Relaxed surfaces of Ni2SnBr6 (P-31c)

Miller indices refer to the conventional cell with roughly a = 6.7 Å, c = 12.4 Å. A slab's termination, or an adsorbate's site, needn't be the most stable one. Unless it was free, the lattice is the bulk crystal's, which may come from another functional.

A (10-14) slab (48 Br, 16 Ni and 8 Sn atoms, net moment 2 μB), relaxed in r2SCAN+rVV10 with the first 32 atoms held:
72
Lattice="6.7627 0 0 0 26.5555 0 0 0 28.2316" pbc="T T F"
Br 4.271 0.1 11.868
Br 5.873 6.758 11.903
Br 4.503 13.259 11.931
Br 5.641 19.917 11.966
Sn 3.381 15.972 12.277
Br 1.371 11.901 12.656
Br 2.01 18.558 12.691
Br 2.01 5.044 12.818
Br 1.371 24.942 12.782
Sn 0 0.973 13.196
Br 5.641 3.686 13.543
Br 4.503 23.583 13.508
Br 4.271 10.187 13.571
Br 5.873 16.845 13.606
Ni 0 5.889 14.116
Ni 3.381 12.528 14.116
Ni 0 19.167 14.116
Ni 3.381 25.806 14.116
Br 0.889 21.489 14.626
Br 2.492 1.591 14.661
Br 1.121 8.093 14.689
Br 2.26 14.751 14.724
Sn 0 10.806 15.035
Br 4.752 6.734 15.414
Br 5.392 13.392 15.449
Br 4.752 19.776 15.54
Br 5.392 26.433 15.576
Sn 3.381 22.361 15.955
Br 0.889 5.021 16.329
Br 1.121 18.417 16.266
Br 2.26 25.075 16.301
Br 2.492 11.679 16.364
Br 1.389 22.021 7.44
Br 4.538 20.673 8.131
Ni 3.33 22.696 8.874
Br 0.934 5.188 9.163
Br 0.963 18.623 9.195
Br 2.425 24.948 9.179
Sn 0.019 21.075 9.548
Br 3.172 9.801 9.69
Br 5.43 23.609 10.004
Br 4.418 3.929 10.076
Br 4.698 16.915 10.082
Sn 3.067 6.221 10.493
Br 0.78 2.092 10.84
Br 1.115 15.441 10.844
Br 2.429 21.912 11.022
Ni 6.588 4.391 11.25
Ni 6.753 17.642 11.314
Ni 3.369 24.322 11.335
Ni 3.385 11.117 11.491
Ni 3.396 0.643 16.684
Ni 0.11 7.352 16.741
Ni 6.707 20.519 16.762
Ni 3.383 13.979 16.93
Br 5.984 23.094 17.329
Br 4.195 16.29 17.467
Sn 3.584 5.322 17.64
Br 5.843 9.356 17.786
Br 3.777 2.27 18.282
Br 2.103 7.729 18.417
Br 1.364 14.356 18.484
Br 2.767 21.668 18.791
Ni 0.52 21.903 18.854
Br 4.473 13.117 18.99
Sn 0.206 16.837 18.993
Ni 6.589 7.468 19.073
Br 5.993 19.987 19.107
Ni 3.591 15.296 19.638
Br 5.158 5.954 19.989
Br 2.356 17.138 20.677
Br 5.55 15.806 21.073

A (20-23) slab (60 Br, 20 Ni and 10 Sn atoms), relaxed in r2SCAN+rVV10 with the first 49 atoms held:
90
Lattice="6.7627 0 0 3.3813 30.5658 0 0 0 29.4984" pbc="T T F"
Br 9.023 21.608 11.638
Ni 3.381 4.308 11.754
Br 7.652 17.652 11.761
Br 8.134 25.173 11.932
Br 4.503 2.05 12.214
Sn 3.381 11.669 12.153
Ni 6.763 15.35 12.353
Br 9.023 28.649 12.492
Sn 3.381 19.03 12.553
Br 5.392 5.527 12.774
Br 5.873 13.048 12.945
Ni 3.381 26.391 12.952
Br 4.503 9.092 13.068
Br 4.752 16.535 13.35
Br 4.271 24.056 13.521
Ni 3.381 6.867 13.551
Br 5.873 20.243 13.581
Br 5.392 27.764 13.752
Br 2.26 4.641 14.034
Br 0.889 0.686 14.157
Ni 6.763 17.908 14.15
Br 1.371 8.206 14.329
Sn 6.763 25.269 14.549
Br 7.884 15.65 14.61
Ni 3.381 28.949 14.749
Sn 3.381 2.064 14.949
Br 2.26 11.683 14.888
Br 8.773 19.126 15.17
Ni 3.381 9.425 15.348
Br 9.255 26.647 15.342
Br 7.884 22.691 15.464
Br 8.134 30.135 15.746
Br 4.271 7.09 15.918
Ni 6.763 20.466 15.947
Br 5.873 3.277 15.977
Br 5.392 10.797 16.149
Br 5.641 18.241 16.43
Ni 6.763 0.942 16.546
Br 4.271 14.285 16.553
Br 4.752 21.806 16.725
Sn 6.763 8.303 16.946
Br 4.503 29.25 17.006
Ni 3.381 11.983 17.145
Sn 6.763 15.664 17.345
Br 5.641 25.282 17.285
Br 2.01 2.16 17.566
Br 2.492 9.681 17.738
Ni 6.763 23.024 17.744
Br 1.121 5.725 17.861
Br 4.748 28.731 7.141
Br 2.539 1.497 7.691
Ni 6.7 29.805 8.225
Br 7.866 27.652 8.281
Br 5.595 0.528 8.861
Br 4.364 4.045 9.432
Sn 3.381 28.554 9.522
Br 4.745 11.614 9.695
Ni 3.625 1.642 9.863
Br 5.805 15.027 10.097
Sn 6.708 5.55 10.311
Br 4.408 25.672 10.544
Br 5.973 30.078 10.565
Ni 6.692 12.788 10.666
Br 1.191 3.232 10.909
Br 7.882 10.616 10.867
Br 2.504 6.666 11.197
Br 2.046 14.134 11.351
Ni 3.227 23.744 11.401
Ni 6.91 3.569 18.096
Br 8.084 13.236 18.129
Br 2.55 16.994 18.121
Br 7.68 20.653 18.27
Br 8.796 24.317 18.513
Br 5.754 1.63 18.924
Ni 3.371 14.541 18.955
Br 7.702 27.846 18.994
Sn 3.453 21.78 19.28
Br 4.321 12.32 19.414
Ni 6.811 25.573 19.566
Br 5.471 15.767 19.969
Br 5.859 23.205 20.094
Sn 3.593 29.222 20.117
Ni 3.488 17.098 20.323
Br 4.358 19.297 20.497
Br 4.763 26.724 20.655
Br 2.321 15.218 21.148
Ni 7.013 27.995 21.358
Br 5.833 30.136 21.436
Br 7.812 25.73 21.801
Br 8.983 29.03 22.464

A (10-14) slab (48 Br, 16 Ni and 8 Sn atoms, net moment 0.2 μB), relaxed in r2SCAN+rVV10 with the first 30 atoms held:
72
Lattice="6.7627 0 0 0 26.5555 0 0 0 25.4736" pbc="T T F"
Br 1.121 2.194 10.75
Br 2.26 8.852 10.785
Br 0.889 15.354 10.813
Br 2.492 22.012 10.848
Ni 0 4.417 11.358
Ni 3.381 11.056 11.358
Ni 0 17.695 11.358
Ni 3.381 24.334 11.358
Br 4.271 0.1 11.868
Br 5.873 6.758 11.903
Br 4.503 13.259 11.931
Br 5.641 19.917 11.966
Sn 3.381 15.972 12.277
Br 1.371 11.901 12.656
Br 2.01 18.558 12.691
Br 2.01 5.044 12.818
Br 1.371 24.942 12.782
Sn 0 0.973 13.196
Br 5.641 3.686 13.543
Br 4.503 23.583 13.508
Br 4.271 10.187 13.571
Br 5.873 16.845 13.606
Ni 0 5.889 14.116
Ni 3.381 12.528 14.116
Ni 0 19.167 14.116
Ni 3.381 25.806 14.116
Br 0.889 21.489 14.626
Br 2.492 1.591 14.661
Br 1.121 8.093 14.689
Br 2.26 14.751 14.724
Br 0.159 1.781 6.834
Br 1.458 9.133 7.124
Br 1.256 22.429 7.246
Br 6.244 14.413 7.455
Br 4.409 21.041 7.722
Sn 0.058 11.425 7.783
Br 4.438 7.441 7.996
Ni 0.04 2.977 8.695
Ni 3.309 9.492 8.672
Ni 3.208 22.958 8.696
Ni 6.706 16.261 8.788
Br 2.471 11.968 9.028
Br 0.889 5.268 9.074
Br 1.034 18.36 9.068
Sn 6.612 21.381 9.333
Br 2.344 25.169 9.259
Br 5.411 23.855 9.824
Br 4.67 17.046 9.852
Br 4.756 3.535 9.964
Br 5.427 10.267 9.971
Sn 3.46 6.12 10.286
Sn 6.685 10.816 15.186
Br 4.729 6.68 15.52
Br 5.396 13.41 15.488
Br 5.479 26.425 15.612
Br 4.745 19.639 15.661
Br 1.056 18.337 16.206
Sn 3.556 22.11 16.164
Br 2.503 11.663 16.388
Br 2.338 25.148 16.395
Br 0.923 4.982 16.451
Ni 3.451 0.669 16.664
Ni 0.091 7.462 16.815
Ni 3.355 13.947 16.759
Ni 0.208 20.55 16.803
Br 5.724 9.513 17.489
Sn 3.337 5.51 17.699
Br 5.763 22.45 17.78
Br 3.946 2.529 17.98
Br 1.951 7.82 18.348
Br 2.156 21.045 18.254
Br 3.266 15.101 18.649
